Relaxed crystal structures

Fe3Pd8 (I4/mmm), relaxed in r2SCAN:
{"group": "I4/mmm", "cell": {"a": 2.737, "c": 41.962}, "sites": [["Fe", "2a", 0, 0, 0], ["Fe", "4e", 0, 0, 0.1826], ["Pd", "4e", 0, 0, 0.0913], ["Pd", "4e", 0, 0, 0.2747], ["Pd", "4e", 0, 0, 0.3599], ["Pd", "4e", 0, 0, 0.4574]]}

Fe13Ge2 (C2/m), relaxed in r2SCAN:
{"group": "C2/m", "cell": {"a": 12.275, "b": 4.092, "c": 7.408, "beta": 106.3}, "sites": [["Fe", "2a", 0, 0, 0], ["Fe", "4i", 0.3365, 0, -0.004], ["Ge", "4i", 0.1331, 0, 0.7977], ["Fe", "4i", 0.4677, 0, 0.7999], ["Fe", "4i", 0.7994, 0, 0.8021], ["Fe", "4i", 0.0704, 0, 0.4047], ["Fe", "4i", 0.4004, 0, 0.4047], ["Fe", "4i", 0.7313, 0, 0.4012]]}
